Relaxed structures: Hg0.125Mg0.875Se0.25Te0.75/Hg0.125Cd0.875Te on MgTe(110)

Each layer is strained to the substrate's lattice, and an alloy is one quasirandom cell.

Bulk Hg0.125Mg0.875Se0.25Te0.75, strained in its (110) plane (2 Hg, 14 Mg, 4 Se and 12 Te atoms), relaxed in r2SCAN+rVV10:
32
Lattice="9.1245 0 0 0 12.904 0 0 0 8.799" pbc="T T T"
Se 2.222 4.864 1.043
Mg 0.114 6.421 0.992
Hg 4.538 12.801 1.028
Mg 0.001 0.22 1.078
Te 6.897 4.848 1.085
Mg 4.445 6.274 1.066
Te 2.147 11.307 1.082
Te 6.957 11.331 1.057
Se 0 1.625 3.282
Te 4.606 1.629 3.304
Mg 7.015 3.131 3.273
Hg 2.275 3.235 3.29
Te 0.007 8.049 3.275
Te 4.55 8.044 3.254
Mg 2.275 9.674 3.328
Mg 6.847 9.67 3.275
Mg 0.003 0.201 5.495
Te 6.89 4.806 5.508
Mg 4.586 6.4 5.503
Te 2.203 11.349 5.542
Te 6.905 11.343 5.519
Mg 4.546 12.855 5.549
Te 2.228 4.881 5.584
Mg 9.092 6.52 5.606
Se 0.007 1.667 7.701
Te 4.51 1.732 7.672
Mg 6.956 3.112 7.722
Se 0.006 8.038 7.72
Te 4.553 8.084 7.722
Mg 2.136 9.566 7.695
Mg 6.984 9.566 7.698
Mg 2.116 3.219 7.836

Bulk Hg0.125Cd0.875Te, strained in its (110) plane (14 Cd, 2 Hg and 16 Te atoms), relaxed in r2SCAN+rVV10:
32
Lattice="9.1245 0 0 0 12.904 0 0 0 9.3442" pbc="T T T"
Cd 4.561 0.022 1.171
Hg 9.123 0.01 1.17
Te 2.281 4.828 1.172
Te 6.844 4.824 1.169
Cd -0.001 6.469 1.167
Cd 4.563 6.468 1.167
Te 2.289 11.269 1.168
Te 6.832 11.267 1.169
Te 0 1.602 3.509
Te 4.562 1.598 3.505
Cd 2.282 3.242 3.502
Cd 6.843 3.243 3.503
Te 0.001 8.049 3.504
Te 4.562 8.048 3.504
Cd 2.281 9.694 3.507
Cd 6.844 9.693 3.507
Cd 0.001 0.014 5.838
Cd 4.562 0.016 5.838
Te 2.281 4.828 5.834
Te 6.845 4.823 5.84
Cd -0.001 6.47 5.841
Cd 4.564 6.468 5.841
Te 2.282 11.276 5.84
Te 6.844 11.275 5.841
Te 4.572 1.592 8.176
Te 9.117 1.595 8.173
Hg 2.281 3.238 8.176
Cd 6.843 3.249 8.178
Te 0 8.05 8.176
Te 4.562 8.048 8.176
Cd 2.28 9.694 8.174
Cd 6.844 9.693 8.174

A superlattice of the two layers (28 Cd, 8 Hg, 28 Mg, 8 Se and 56 Te atoms), relaxed in r2SCAN:
128
Lattice="9.1245 0 0 0 12.904 0 0 0 36.2864" pbc="T T T"
Se 2.267 4.866 1.106
Te 6.856 4.87 1.133
Mg 0.13 6.323 1.1
Mg 4.429 6.294 1.104
Te 2.197 11.321 1.111
Te 6.939 11.326 1.111
Hg 4.559 12.843 1.065
Mg 0.014 0.156 1.268
Te 4.613 1.648 3.335
Mg 7.006 3.143 3.306
Hg 2.282 3.247 3.319
Te 0.011 8.041 3.313
Te 4.549 8.048 3.285
Mg 6.85 9.644 3.313
Mg 2.274 9.66 3.335
Se 9.117 1.643 3.383
Te 6.896 4.824 5.533
Mg 4.579 6.393 5.525
Te 2.205 11.342 5.547
Te 6.909 11.331 5.545
Mg 4.549 12.843 5.548
Mg 0.005 0.194 5.553
Te 2.224 4.885 5.626
Mg 9.099 6.536 5.644
Se 0.017 1.663 7.743
Te 4.533 1.719 7.677
Mg 6.973 3.117 7.732
Te 4.55 8.076 7.738
Mg 6.98 9.548 7.716
Mg 2.143 9.564 7.702
Se 0.01 8.044 7.751
Mg 2.14 3.201 7.855
Se 2.219 4.865 9.84
Mg 0.109 6.416 9.805
Hg 4.553 12.794 9.842
Mg 0.001 0.203 9.909
Te 6.888 4.851 9.897
Mg 4.433 6.272 9.879
Te 2.154 11.301 9.89
Te 6.964 11.304 9.88
Te 4.61 1.638 12.117
Se 9.109 1.642 12.07
Hg 2.271 3.24 12.086
Mg 7.007 3.161 12.099
Te 0.009 8.035 12.088
Te 4.54 8.031 12.072
Mg 6.847 9.642 12.098
Mg 2.266 9.667 12.132
Mg 9.118 0.195 14.248
Te 6.894 4.819 14.346
Mg 4.579 6.378 14.315
Te 6.903 11.346 14.307
Te 2.2 11.354 14.337
Mg 4.549 12.846 14.339
Te 2.22 4.877 14.386
Mg 9.093 6.534 14.429
Se 9.113 1.626 16.422
Te 4.554 1.676 16.504
Mg 2.123 3.08 16.524
Mg 6.98 3.087 16.524
Te 4.56 8.142 16.467
Se 9.111 8.109 16.489
Mg 2.132 9.574 16.485
Mg 6.977 9.589 16.478
Hg 9.121 0.011 18.696
Te 2.243 4.816 18.712
Te 6.869 4.807 18.714
Cd 4.563 6.441 18.723
Cd 9.112 6.521 18.688
Te 2.266 11.239 18.714
Te 6.848 11.244 18.714
Cd 4.555 12.893 18.745
Te 9.121 1.607 21.037
Te 4.558 1.599 21.072
Cd 2.278 3.262 21.076
Cd 6.839 3.262 21.073
Te 4.558 8.043 21.063
Te 9.12 8.057 21.057
Cd 2.277 9.707 21.082
Cd 6.839 9.708 21.082
Cd 4.558 0.032 23.416
Cd 9.123 0.026 23.391
Te 2.28 4.834 23.414
Te 6.84 4.829 23.413
Cd 4.562 6.482 23.417
Cd 9.121 6.475 23.4
Te 2.28 11.284 23.415
Te 6.839 11.285 23.417
Te 9.115 1.597 25.743
Te 9.122 8.053 25.741
Te 4.568 1.605 25.753
Hg 2.275 3.25 25.766
Cd 6.843 3.257 25.756
Te 4.56 8.056 25.757
Cd 2.276 9.703 25.752
Cd 6.844 9.704 25.757
Cd 4.558 0.029 28.089
Hg 9.121 0.027 28.105
Te 2.277 4.831 28.113
Te 6.844 4.83 28.091
Cd 4.561 6.476 28.098
Cd 9.122 6.481 28.087
Te 2.285 11.279 28.089
Te 6.833 11.278 28.097
Te 4.562 1.597 30.427
Cd 6.843 3.242 30.424
Te 4.562 8.066 30.432
Te 9.121 8.064 30.423
Cd 2.277 9.708 30.432
Cd 6.844 9.716 30.449
Te 9.122 1.592 30.468
Cd 2.279 3.24 30.451
Te 6.837 4.834 32.748
Cd 0.001 0.02 32.826
Cd 4.558 0.022 32.768
Te 2.284 4.845 32.776
Cd 4.564 6.5 32.778
Cd 9.119 6.477 32.756
Te 2.28 11.273 32.777
Te 6.841 11.266 32.81
Te 4.562 1.639 35.079
Hg 2.282 3.296 35.149
Cd 6.854 3.276 35.102
Te 0.019 7.979 35.135
Cd 6.855 9.64 35.131
Cd 2.279 9.671 35.099
Te 0.006 1.618 35.177
Te 4.551 7.996 35.167
